Relaxed structures: I4/mcm SrS2(100) on P4mm BaTiO3(100)

2 cells of SrS2(100) on 6 of BaTiO3(100), with [001] along [010]; the film is strained by +4.2% and −0.8% in the plane and −0.8% along its normal. The learned potential PET-MAD placed the film on the substrate, for up to three pairs of terminations. DFT then relaxed up to 6 Å on each side of the interface, with the rest of the substrate held and the rest of the film rigid, and the same atoms of each slab alone.

The interface (30 Ba, 90 O, 48 S, 24 Sr and 30 Ti atoms), relaxed in r2SCAN+rVV10:
222
Lattice="7.9523 0 0 0 12.1137 0 0 0 50.4" pbc="T T F"
O 1.981 1.968 7.048
O 5.957 1.968 7.048
O 1.981 6.006 7.048
O 5.957 6.006 7.048
O 1.981 10.044 7.048
O 5.957 10.044 7.048
Ba 0.01 0.02 7.093
Ba 3.986 0.02 7.093
Ba 0.01 4.058 7.093
Ba 3.986 4.058 7.093
Ba 0.01 8.096 7.093
Ba 3.986 8.096 7.093
Ti 2.004 2.074 8.941
Ti 5.98 2.074 8.941
Ti 2.004 6.112 8.941
Ti 5.98 6.112 8.941
Ti 2.004 10.15 8.941
Ti 5.98 10.15 8.941
O 3.968 1.98 8.959
O 7.944 1.98 8.959
O 1.986 3.969 8.951
O 5.962 3.969 8.951
O 3.968 6.018 8.959
O 7.944 6.018 8.959
O 1.986 8.007 8.951
O 5.962 8.007 8.951
O 3.968 10.056 8.959
O 7.944 10.056 8.959
O 1.986 12.045 8.951
O 5.962 12.045 8.951
Ba 0.004 0.014 10.999
Ba 3.98 0.014 10.999
O 1.986 1.972 10.988
O 5.962 1.972 10.988
Ba 0.004 4.052 10.999
Ba 3.98 4.052 10.999
O 1.986 6.01 10.988
O 5.962 6.01 10.988
Ba 0.004 8.089 10.999
Ba 3.98 8.089 10.999
O 1.986 10.048 10.988
O 5.962 10.048 10.988
O 0 1.974 12.959
O 3.976 1.974 12.959
Ti 1.988 2.087 12.959
Ti 5.964 2.087 12.959
O 1.988 3.953 12.959
O 5.964 3.953 12.959
O 0 6.012 12.959
O 3.976 6.012 12.959
Ti 1.988 6.125 12.959
Ti 5.964 6.125 12.959
O 1.988 7.991 12.959
O 5.964 7.991 12.959
O 0 10.05 12.959
O 3.976 10.05 12.959
Ti 1.988 10.163 12.959
Ti 5.964 10.163 12.959
O 1.988 12.029 12.959
O 5.964 12.029 12.959
Ba 0 0.013 14.947
Ba 3.976 0.013 14.947
O 1.988 1.974 14.947
O 5.964 1.974 14.947
Ba 0 4.051 14.947
Ba 3.976 4.051 14.947
O 1.988 6.012 14.947
O 5.964 6.012 14.947
Ba 0 8.088 14.947
Ba 3.976 8.088 14.947
O 1.988 10.05 14.947
O 5.964 10.05 14.947
O 0 1.974 16.935
O 3.976 1.974 16.935
Ti 1.988 2.087 16.935
Ti 5.964 2.087 16.935
O 1.988 3.953 16.935
O 5.964 3.953 16.935
O 0 6.012 16.935
O 3.976 6.012 16.935
Ti 1.988 6.125 16.935
Ti 5.964 6.125 16.935
O 1.988 7.991 16.935
O 5.964 7.991 16.935
O 0 10.05 16.935
O 3.976 10.05 16.935
Ti 1.988 10.163 16.935
Ti 5.964 10.163 16.935
O 1.988 12.029 16.935
O 5.964 12.029 16.935
Ba 0 0.013 18.923
Ba 3.976 0.013 18.923
O 1.988 1.974 18.923
O 5.964 1.974 18.923
Ba 0 4.051 18.923
Ba 3.976 4.051 18.923
O 1.988 6.012 18.923
O 5.964 6.012 18.923
Ba 0 8.088 18.923
Ba 3.976 8.088 18.923
O 1.988 10.05 18.923
O 5.964 10.05 18.923
O 0.049 1.963 20.937
O 4.028 1.966 20.931
Ti 1.926 2.081 20.915
Ti 5.905 2.08 20.915
O 2.007 3.933 20.917
O 5.982 3.93 20.916
O 0.039 5.997 20.9
O 4.008 5.995 20.898
Ti 1.934 6.115 20.866
Ti 5.904 6.118 20.896
O 1.996 7.967 20.9
O 5.972 7.974 20.907
O 0.029 10.066 20.895
O 4.018 10.068 20.9
Ti 1.924 10.198 20.91
Ti 5.914 10.2 20.876
O 2.004 12.045 20.918
O 5.984 12.044 20.914
Ba 3.941 8.094 22.838
Ba 7.926 8.078 22.848
O 2.046 1.974 22.947
Ba 7.927 4.048 22.913
O 2.023 5.946 22.87
O 5.975 5.949 22.876
O 1.994 10.084 22.864
O 5.996 10.112 22.874
Ba 3.947 0.006 22.955
Ba 7.937 0.014 23.038
O 6.008 1.973 22.963
Ba 3.964 4.043 22.951
O 1.997 7.978 24.605
O 5.952 8.011 24.615
Ti 1.925 6.205 24.739
Ti 5.867 6.24 24.821
Ti 1.879 10.011 24.842
Ti 5.873 10.013 24.758
O 4.048 10.061 24.827
O 4.073 1.866 24.907
O 0.101 2.051 24.877
Ti 1.907 2.158 24.903
Ti 5.873 2.159 24.919
O 0.083 5.926 24.864
O 4.009 5.983 24.933
O 0.039 9.963 24.888
O 2.047 4 25.056
O 5.971 3.97 25.142
O 6.061 11.809 25.202
O 1.994 11.864 25.175
Sr 3.966 11.84 26.793
Sr 7.943 4.32 26.881
S 6.196 6.834 27.211
S 2.203 9.217 27.192
S 6.265 1.564 27.259
S 2.241 2.392 27.319
Sr 7.844 11.147 27.281
Sr 3.886 4.923 27.361
S 1.935 7.177 27.581
S 5.901 8.861 27.634
S 5.824 3.141 28.544
S 1.832 0.764 28.55
S 1.679 4.347 29.586
S 5.647 11.727 29.571
S 5.421 5.716 29.914
S 1.433 10.343 29.905
Sr 7.443 7.99 30.386
Sr 3.475 8.097 30.37
Sr 7.604 1.934 30.572
Sr 3.621 1.983 30.571
S 1.523 5.793 31.131
S 5.496 10.294 31.129
S 5.45 4.287 31.464
S 1.467 11.755 31.473
S 5.508 1.225 32.805
S 1.508 2.723 32.81
S 5.508 7.282 32.805
S 1.508 8.78 32.81
Sr 3.507 5.002 33.54
Sr 3.507 11.059 33.54
Sr 7.483 5.003 33.558
Sr 7.483 11.06 33.558
S 1.54 1.219 34.292
S 5.483 2.724 34.293
S 1.54 7.276 34.292
S 5.483 8.781 34.293
S 1.532 4.254 35.832
S 5.484 5.751 35.837
S 1.532 10.311 35.832
S 5.484 11.808 35.837
Sr 3.507 1.975 36.585
Sr 7.484 1.974 36.566
Sr 3.507 8.032 36.585
Sr 7.484 8.031 36.566
S 5.516 4.248 37.319
S 1.507 5.753 37.32
S 5.516 10.305 37.319
S 1.507 11.81 37.32
S 5.501 1.194 38.82
S 1.521 2.756 38.825
S 5.501 7.25 38.82
S 1.521 8.812 38.825
Sr 3.509 5.003 39.627
Sr 7.483 5.002 39.635
Sr 3.509 11.059 39.627
Sr 7.483 11.059 39.635
S 1.522 1.274 40.334
S 5.499 2.668 40.334
S 1.522 7.331 40.334
S 5.499 8.725 40.334
S 1.522 4.339 42
S 5.497 5.667 42.002
S 1.522 10.396 42
S 5.497 11.724 42.002
Sr 3.506 1.969 42.523
Sr 7.486 1.973 42.524
Sr 3.506 8.026 42.523
Sr 7.486 8.03 42.524
S 5.496 4.085 43.41
S 1.522 5.913 43.416
S 5.496 10.142 43.41
S 1.522 11.97 43.416

The strained slab of I4/mcm SrS2(100) alone (48 S and 24 Sr atoms), relaxed in r2SCAN+rVV10:
72
Lattice="7.9523 0 0 0 12.1137 0 0 0 30.24" pbc="T T F"
S 5.518 1.055 6.777
S 1.542 2.889 6.775
S 5.518 7.111 6.777
S 1.542 8.945 6.775
Sr 3.53 5 7.666
Sr 7.506 5 7.666
Sr 3.53 11.057 7.666
Sr 7.506 11.057 7.666
S 1.543 1.294 8.182
S 5.517 2.65 8.181
S 1.543 7.351 8.182
S 5.517 8.707 8.181
S 1.542 4.312 9.841
S 5.518 5.688 9.842
S 1.542 10.369 9.841
S 5.518 11.745 9.842
Sr 3.529 1.972 10.547
Sr 7.506 1.972 10.541
Sr 3.529 8.029 10.547
Sr 7.506 8.029 10.541
S 5.522 4.22 11.363
S 1.539 5.78 11.363
S 5.522 10.277 11.363
S 1.539 11.837 11.363
S 5.53 1.223 12.863
S 1.53 2.72 12.868
S 5.53 7.28 12.863
S 1.53 8.777 12.868
Sr 3.53 5 13.598
Sr 7.505 5.001 13.616
Sr 3.53 11.057 13.598
Sr 7.505 11.058 13.616
S 1.562 1.217 14.35
S 5.505 2.722 14.351
S 1.562 7.274 14.35
S 5.505 8.779 14.351
S 1.554 4.252 15.89
S 5.507 5.749 15.895
S 1.554 10.308 15.89
S 5.507 11.806 15.895
Sr 3.529 1.973 16.643
Sr 7.506 1.972 16.624
Sr 3.529 8.03 16.643
Sr 7.506 8.029 16.624
S 5.538 4.246 17.377
S 1.529 5.751 17.377
S 5.538 10.303 17.377
S 1.529 11.807 17.377
S 5.523 1.192 18.878
S 1.543 2.753 18.883
S 5.523 7.248 18.878
S 1.543 8.81 18.883
Sr 3.531 5 19.685
Sr 7.505 5 19.693
Sr 3.531 11.057 19.685
Sr 7.505 11.056 19.693
S 1.544 1.272 20.392
S 5.521 2.666 20.392
S 1.544 7.329 20.392
S 5.521 8.722 20.392
S 1.545 4.337 22.058
S 5.519 5.665 22.06
S 1.545 10.394 22.058
S 5.519 11.722 22.06
Sr 3.529 1.967 22.581
Sr 7.508 1.971 22.582
Sr 3.529 8.024 22.581
Sr 7.508 8.027 22.582
S 5.518 4.083 23.468
S 1.544 5.911 23.474
S 5.518 10.14 23.468
S 1.544 11.968 23.474

The interface (30 Ba, 90 O, 48 S, 24 Sr and 30 Ti atoms), relaxed in r2SCAN+rVV10:
222
Lattice="7.9523 0 0 0 12.1137 0 0 0 51.2" pbc="T T F"
O 0.096 1.929 6.805
O 4.073 1.929 6.805
O 2.035 3.887 6.827
O 6.011 3.887 6.827
O 0.096 5.967 6.805
O 4.073 5.967 6.805
O 2.035 7.925 6.827
O 6.011 7.925 6.827
O 0.096 10.005 6.805
O 4.073 10.005 6.805
O 2.035 11.963 6.827
O 6.011 11.963 6.827
Ti 1.912 2.096 6.938
Ti 5.888 2.096 6.938
Ti 1.912 6.134 6.938
Ti 5.888 6.134 6.938
Ti 1.912 10.172 6.938
Ti 5.888 10.172 6.938
Ba 3.957 0.009 8.738
Ba 7.934 0.009 8.738
Ba 3.957 4.047 8.738
Ba 7.934 4.047 8.738
Ba 3.957 8.085 8.738
Ba 7.934 8.085 8.738
O 2.011 1.966 8.818
O 5.987 1.966 8.818
O 2.011 6.004 8.818
O 5.987 6.004 8.818
O 2.011 10.042 8.818
O 5.987 10.042 8.818
O 0.048 1.962 10.805
O 4.024 1.962 10.805
Ti 1.919 2.101 10.823
Ti 5.895 2.101 10.823
O 2.007 3.935 10.808
O 5.984 3.935 10.808
O 0.048 6 10.805
O 4.024 6 10.805
Ti 1.919 6.139 10.823
Ti 5.895 6.139 10.823
O 2.007 7.973 10.808
O 5.984 7.973 10.808
O 0.048 10.038 10.805
O 4.024 10.038 10.805
Ti 1.919 10.177 10.823
Ti 5.895 10.177 10.823
O 2.007 12.011 10.808
O 5.984 12.011 10.808
Ba 0 0.013 12.791
Ba 3.976 0.013 12.791
O 1.988 1.974 12.791
O 5.964 1.974 12.791
Ba 0 4.051 12.791
Ba 3.976 4.051 12.791
O 1.988 6.012 12.791
O 5.964 6.012 12.791
Ba 0 8.088 12.791
Ba 3.976 8.088 12.791
O 1.988 10.05 12.791
O 5.964 10.05 12.791
O 0 1.974 14.779
O 3.976 1.974 14.779
Ti 1.988 2.087 14.779
Ti 5.964 2.087 14.779
O 1.988 3.953 14.779
O 5.964 3.953 14.779
O 0 6.012 14.779
O 3.976 6.012 14.779
Ti 1.988 6.125 14.779
Ti 5.964 6.125 14.779
O 1.988 7.991 14.779
O 5.964 7.991 14.779
O 0 10.05 14.779
O 3.976 10.05 14.779
Ti 1.988 10.163 14.779
Ti 5.964 10.163 14.779
O 1.988 12.029 14.779
O 5.964 12.029 14.779
Ba 0 0.013 16.767
Ba 3.976 0.013 16.767
O 1.988 1.974 16.767
O 5.964 1.974 16.767
Ba 0 4.051 16.767
Ba 3.976 4.051 16.767
O 1.988 6.012 16.767
O 5.964 6.012 16.767
Ba 0 8.088 16.767
Ba 3.976 8.088 16.767
O 1.988 10.05 16.767
O 5.964 10.05 16.767
O 0 1.974 18.755
O 3.976 1.974 18.755
Ti 1.988 2.087 18.755
Ti 5.964 2.087 18.755
O 1.988 3.953 18.755
O 5.964 3.953 18.755
O 0 6.012 18.755
O 3.976 6.012 18.755
Ti 1.988 6.125 18.755
Ti 5.964 6.125 18.755
O 1.988 7.991 18.755
O 5.964 7.991 18.755
O 0 10.05 18.755
O 3.976 10.05 18.755
Ti 1.988 10.163 18.755
Ti 5.964 10.163 18.755
O 1.988 12.029 18.755
O 5.964 12.029 18.755
Ba 7.95 0.077 20.746
O 1.994 1.938 20.695
O 5.96 1.938 20.695
Ba 0.003 4.06 20.733
Ba 3.979 4.059 20.733
O 1.982 6.053 20.703
O 5.969 6.054 20.705
Ba 3.974 0.08 20.759
Ba 0 8 20.765
Ba 3.976 7.999 20.75
O 1.991 10.047 20.812
O 5.963 10.047 20.812
O 0.005 1.991 22.691
O 3.981 1.993 22.743
O 1.989 3.991 22.723
O 5.971 3.991 22.723
O 3.971 6.048 22.723
Ti 1.962 10.111 22.652
Ti 5.934 10.112 22.652
Ti 1.985 2.089 22.801
Ti 5.972 2.089 22.801
O 7.948 6.031 22.775
O 2.014 11.975 22.821
O 5.963 11.977 22.819
Ti 2.009 6.102 22.852
Ti 5.983 6.103 22.852
O 1.986 8.075 22.861
O 5.988 8.076 22.862
O 0.025 10.042 22.879
O 4 10.046 22.884
O 1.949 2.033 24.615
O 6.011 2.033 24.615
Ba 0.006 4.039 24.677
Ba 3.983 3.998 24.665
O 2.032 5.936 24.655
O 5.916 5.938 24.654
Ba 0.002 12.092 24.705
Ba 3.977 0.021 24.841
Ba 3.983 8.123 24.752
Ba 0.006 8.142 24.891
O 1.985 10.117 25.462
O 5.98 10.117 25.46
S 3.978 2.246 27.449
S 0 6.122 27.475
S 0.002 0.431 27.702
S 3.976 7.923 27.768
Sr 1.983 10.21 27.876
Sr 5.974 10.209 27.875
Sr 1.995 4.192 28.606
Sr 5.961 4.191 28.606
S 3.98 0.5 28.674
S 0 7.858 28.713
S 0.001 1.99 29.08
S 3.98 6.375 29.155
S 0.002 10.84 30.341
S 3.979 9.658 30.35
S 3.978 3.383 30.664
S 0.002 4.973 30.668
Sr 1.985 1.027 31.23
Sr 5.974 1.027 31.235
Sr 1.99 7.35 31.249
Sr 5.966 7.349 31.255
S 0.005 9.523 32.014
S 3.977 10.981 32.018
S 0.007 3.413 32.093
S 3.974 4.935 32.098
S 0.015 0.412 33.551
S 3.967 1.909 33.556
S 0.015 6.469 33.551
S 3.967 7.966 33.556
Sr 1.99 4.19 34.304
Sr 5.966 4.189 34.286
Sr 1.99 10.247 34.304
Sr 5.966 10.246 34.286
S 3.999 0.406 35.038
S 7.942 1.911 35.039
S 3.999 6.463 35.038
S 7.942 7.968 35.039
S 3.991 3.44 36.578
S 7.943 4.938 36.583
S 3.991 9.497 36.578
S 7.943 10.994 36.583
Sr 1.99 1.161 37.313
Sr 5.966 1.162 37.331
Sr 1.99 7.217 37.313
Sr 5.966 7.218 37.331
S 0.022 3.434 38.065
S 3.966 4.939 38.066
S 0.022 9.491 38.065
S 3.966 10.996 38.066
S 0.007 0.38 39.566
S 3.979 1.942 39.571
S 0.007 6.437 39.566
S 3.979 7.999 39.571
Sr 1.99 4.188 40.381
Sr 5.968 4.189 40.373
Sr 1.99 10.245 40.381
Sr 5.968 10.246 40.373
S 3.981 0.461 41.08
S 0.005 1.854 41.08
S 3.981 6.518 41.08
S 0.005 7.911 41.08
S 3.981 3.526 42.746
S 0.003 4.853 42.749
S 3.981 9.583 42.746
S 0.003 10.91 42.749
Sr 1.993 1.159 43.27
Sr 5.965 1.155 43.269
Sr 1.993 7.216 43.27
Sr 5.965 7.212 43.269
S 0.003 3.271 44.157
S 3.981 5.1 44.163
S 0.003 9.328 44.157
S 3.981 11.157 44.163
